Relaxed surfaces of NiTiO3 (R-3)

Miller indices refer to the conventional cell with roughly a = 5.0 Å, c = 13.8 Å. A slab's termination, or an adsorbate's site, needn't be the most stable one. Unless it was free, the lattice is the bulk crystal's, which may come from another functional.

A (0001) slab with H2O added as an adsorbate (2 H, 12 Ni, 37 O and 12 Ti atoms, net moment 2 μB), relaxed in r2SCAN+U with the first 18 atoms held:
63
Lattice="0 8.7329 0 -7.5629 4.3665 0 0 0 23.4284" pbc="T T F"
Ni -0.005 0.003 6.608
Ni -2.526 4.369 6.606
Ni -5.046 8.736 6.608
O -1.667 2.781 7.077
O -4.33 4.42 7.077
O -6.622 5.908 7.078
O -1.579 5.907 7.076
O -4.188 7.149 7.079
O -6.851 8.786 7.079
O -1.81 8.785 7.079
O -4.101 10.274 7.079
O -6.708 11.515 7.079
Ti -5.045 2.916 7.902
Ti -0.008 2.914 7.901
Ti -2.525 7.277 7.902
Ti -5.048 5.827 8.396
Ti -0.002 5.825 8.397
Ti -2.527 10.189 8.397
O -0.851 1.601 9.264
O -3.479 2.842 9.263
O -5.756 4.301 9.257
O -0.722 4.301 9.261
O -3.37 5.966 9.267
O -6.002 7.211 9.263
O -0.964 7.208 9.26
O -3.243 8.668 9.263
O -5.888 10.334 9.259
Ni 0 0 10.223
Ni -2.527 4.365 10.221
Ni -5.043 8.745 10.232
Ni -5.036 2.91 10.701
Ni 0 2.916 10.703
Ni -2.53 7.285 10.693
O -6.714 5.668 11.633
O -6.601 8.831 11.632
O -6.843 11.721 11.647
O -1.809 2.986 11.685
O -4.082 4.435 11.675
O -1.68 5.689 11.653
O -4.326 7.353 11.683
O -1.576 8.807 11.659
O -4.192 10.06 11.687
Ti -2.497 1.443 12.544
Ti -5.059 5.822 12.525
Ti -7.54 10.202 12.524
Ti -7.543 4.375 13.025
Ti -2.478 4.429 12.994
Ti -5.067 8.727 13.024
O -0.933 1.324 13.84
O -5.876 4.508 13.845
O -0.839 4.578 13.845
O -3.475 5.773 13.842
O -0.705 7.233 13.836
O -5.951 7.251 13.757
O -5.978 10.131 13.834
O -3.183 2.891 13.934
O -3.414 8.87 13.875
Ni -5.021 2.922 14.305
Ni -2.503 7.302 14.309
Ni -0.063 2.927 14.506
H -2.249 2.767 15.169
O -1.46 2.923 15.804
H -1.568 3.849 16.057

A (0001) slab with H2O added as an adsorbate (2 H, 12 Ni, 37 O and 12 Ti atoms), relaxed in r2SCAN+U with the first 18 atoms held:
63
Lattice="0 8.7329 0 -7.5629 4.3665 0 0 0 23.4284" pbc="T T F"
Ni -0.005 0.003 6.608
Ni -2.526 4.369 6.606
Ni -5.046 8.736 6.608
O -1.667 2.781 7.077
O -4.33 4.42 7.077
O -6.622 5.908 7.078
O -1.579 5.907 7.076
O -4.188 7.149 7.079
O -6.851 8.786 7.079
O -1.81 8.785 7.079
O -4.101 10.274 7.079
O -6.708 11.515 7.079
Ti -5.045 2.916 7.902
Ti -0.008 2.914 7.901
Ti -2.525 7.277 7.902
Ti -5.048 5.827 8.396
Ti -0.002 5.825 8.397
Ti -2.527 10.189 8.397
O -0.849 1.598 9.262
O -3.486 2.84 9.261
O -5.761 4.303 9.26
O -0.723 4.302 9.262
O -3.37 5.964 9.263
O -6.005 7.208 9.264
O -0.965 7.207 9.26
O -3.245 8.669 9.263
O -5.89 10.332 9.262
Ni 0 0 10.223
Ni -2.53 4.366 10.222
Ni -5.045 8.741 10.233
Ni -5.045 2.914 10.7
Ni -0.003 2.914 10.7
Ni -2.529 7.28 10.692
O -1.823 2.981 11.656
O -4.089 4.437 11.68
O -6.712 5.679 11.651
O -1.683 5.689 11.657
O -4.325 7.35 11.673
O -6.6 8.814 11.654
O -1.571 8.804 11.653
O -4.2 10.061 11.678
O -6.848 11.715 11.657
Ti -2.506 1.448 12.524
Ti -5.054 5.832 12.541
Ti -7.56 10.186 12.529
Ti -7.56 4.372 13.017
Ti -2.505 4.391 13
Ti -5.051 8.729 13.029
O -0.937 1.38 13.798
O -0.852 4.503 13.812
O -5.789 7.235 13.839
O -0.717 7.232 13.845
O -5.99 10.114 13.85
O -3.197 2.876 13.93
O -5.901 4.505 13.855
O -3.46 5.745 13.856
O -3.387 8.88 13.86
Ni -5.036 2.917 14.302
Ni -2.52 7.293 14.307
Ni -0.008 2.91 14.508
H -2.184 2.713 15.353
O -1.442 2.877 15.996
H -1.585 3.787 16.282

A (0001) slab with NH3 added as an adsorbate (3 H, 1 N, 12 Ni, 36 O and 12 Ti atoms, net moment 2 μB), relaxed in r2SCAN+U with the first 18 atoms held:
64
Lattice="0 8.7329 0 -7.5629 4.3665 0 0 0 23.4284" pbc="T T F"
Ni -0.005 0.003 6.608
Ni -2.526 4.369 6.606
Ni -5.046 8.736 6.608
O -1.667 2.781 7.077
O -4.33 4.42 7.077
O -6.622 5.908 7.078
O -1.579 5.907 7.076
O -4.188 7.149 7.079
O -6.851 8.786 7.079
O -1.81 8.785 7.079
O -4.101 10.274 7.079
O -6.708 11.515 7.079
Ti -5.045 2.916 7.902
Ti -0.008 2.914 7.901
Ti -2.525 7.277 7.902
Ti -5.048 5.827 8.396
Ti -0.002 5.825 8.397
Ti -2.527 10.189 8.397
O -0.847 1.6 9.259
O -3.484 2.843 9.262
O -5.762 4.302 9.262
O -0.717 4.3 9.256
O -3.371 5.966 9.264
O -6.001 7.208 9.265
O -0.959 7.21 9.262
O -3.244 8.668 9.262
O -5.89 10.334 9.267
Ni 0 0.011 10.227
Ni -2.522 4.366 10.224
Ni -5.048 8.733 10.226
Ni -5.046 2.919 10.694
Ni -7.559 7.277 10.699
Ni -2.521 7.282 10.702
O -1.678 5.665 11.631
O -1.56 8.832 11.631
O -1.801 2.985 11.653
O -4.097 4.444 11.672
O -6.711 5.688 11.682
O -4.321 7.351 11.689
O -6.605 8.807 11.661
O -4.202 10.055 11.658
O -6.842 11.719 11.676
Ti -2.503 1.463 12.528
Ti -0.014 5.818 12.513
Ti -5.029 5.823 12.551
Ti -2.506 4.378 13.021
Ti -0.024 8.717 13.019
Ti -5 8.786 13.009
O -0.903 7.243 13.74
O -0.942 1.382 13.841
O -3.22 2.868 13.846
O -0.84 4.516 13.846
O -6.007 10.136 13.844
O -5.938 4.501 13.886
O -3.45 5.684 13.872
O -5.74 7.257 13.889
O -3.37 8.946 13.858
Ni -5.025 2.927 14.287
Ni -0.001 2.919 14.276
Ni -2.584 7.279 14.517
H -4.777 7.159 15.346
N -3.904 7.269 15.893
H -3.933 8.138 16.413
H -3.795 6.483 16.522

A (0001) slab with NH3 added as an adsorbate (3 H, 1 N, 12 Ni, 36 O and 12 Ti atoms), relaxed in r2SCAN+U with the first 18 atoms held:
64
Lattice="0 8.7329 0 -7.5629 4.3665 0 0 0 23.4284" pbc="T T F"
Ni -0.005 0.003 6.608
Ni -2.526 4.369 6.606
Ni -5.046 8.736 6.608
O -1.667 2.781 7.077
O -4.33 4.42 7.077
O -6.622 5.908 7.078
O -1.579 5.907 7.076
O -4.188 7.149 7.079
O -6.851 8.786 7.079
O -1.81 8.785 7.079
O -4.101 10.274 7.079
O -6.708 11.515 7.079
Ti -5.045 2.916 7.902
Ti -0.008 2.914 7.901
Ti -2.525 7.277 7.902
Ti -5.048 5.827 8.396
Ti -0.002 5.825 8.397
Ti -2.527 10.189 8.397
O -0.849 1.598 9.261
O -3.486 2.841 9.261
O -5.765 4.304 9.262
O -0.721 4.302 9.26
O -3.369 5.964 9.262
O -6.007 7.207 9.262
O -0.963 7.208 9.262
O -3.245 8.669 9.264
O -5.89 10.331 9.264
Ni -0.003 0.008 10.23
Ni -2.522 4.366 10.224
Ni -5.052 8.734 10.225
Ni -5.048 2.915 10.692
Ni -0.004 2.913 10.701
Ni -2.525 7.281 10.7
O -1.673 5.679 11.65
O -1.807 2.979 11.662
O -4.093 4.439 11.658
O -6.72 5.691 11.677
O -4.341 7.348 11.656
O -6.612 8.807 11.672
O -1.56 8.815 11.655
O -4.205 10.057 11.661
O -6.844 11.717 11.669
Ti -5.027 5.824 12.532
Ti -0.012 5.831 12.533
Ti -2.522 10.181 12.533
Ti -2.525 4.375 13.014
Ti -5.027 8.749 13.009
Ti -0.005 8.73 13.024
O -3.458 5.749 13.805
O -0.737 7.234 13.832
O -3.38 8.866 13.819
O -0.952 1.373 13.856
O -3.236 2.867 13.854
O -5.909 4.513 13.869
O -0.867 4.513 13.859
O -5.74 7.243 13.903
O -5.99 10.107 13.856
Ni -5.044 2.917 14.287
Ni -0.007 2.918 14.281
Ni -2.508 7.282 14.53
H -4.669 7.139 15.529
N -3.818 7.229 16.1
H -3.756 6.422 16.707
H -3.893 8.065 16.666

A (0001) slab (12 Ni, 36 O and 12 Ti atoms), relaxed in r2SCAN+U with the first 18 atoms held:
60
Lattice="0 8.7329 0 -7.5629 4.3665 0 0 0 23.4284" pbc="T T F"
Ni -0.005 0.003 6.608
Ni -2.526 4.369 6.606
Ni -5.046 8.736 6.608
O -1.667 2.781 7.077
O -4.33 4.42 7.077
O -6.622 5.908 7.078
O -1.579 5.907 7.076
O -4.188 7.149 7.079
O -6.851 8.786 7.079
O -1.81 8.785 7.079
O -4.101 10.274 7.079
O -6.708 11.515 7.079
Ti -5.045 2.916 7.902
Ti -0.008 2.914 7.901
Ti -2.525 7.277 7.902
Ti -5.048 5.827 8.396
Ti -0.002 5.825 8.397
Ti -2.527 10.189 8.397
O -0.849 1.598 9.262
O -3.485 2.841 9.262
O -5.764 4.303 9.262
O -0.722 4.303 9.261
O -3.37 5.965 9.261
O -6.007 7.208 9.263
O -0.964 7.206 9.262
O -3.243 8.669 9.263
O -5.89 10.331 9.263
Ni -0.005 0.003 10.227
Ni -2.526 4.369 10.227
Ni -5.047 8.736 10.228
Ni -5.047 2.914 10.697
Ni -0.005 2.914 10.697
Ni -2.526 7.28 10.697
O -1.808 2.981 11.662
O -4.087 4.443 11.662
O -6.724 5.685 11.662
O -1.682 5.685 11.662
O -4.329 7.347 11.662
O -6.608 8.809 11.662
O -1.566 8.809 11.662
O -4.203 10.051 11.662
O -6.85 11.714 11.662
Ti -2.525 1.458 12.527
Ti -5.047 5.825 12.527
Ti -0.005 5.825 12.527
Ti -0.004 0.003 13.023
Ti -2.526 4.369 13.022
Ti -5.047 8.736 13.024
O -0.95 1.376 13.845
O -3.242 2.864 13.845
O -5.905 4.502 13.845
O -0.864 4.502 13.845
O -3.471 5.743 13.845
O -5.763 7.23 13.845
O -0.721 7.23 13.845
O -3.384 8.868 13.845
O -5.993 10.11 13.846
Ni -5.046 2.914 14.316
Ni -0.005 2.914 14.315
Ni -2.526 7.28 14.316
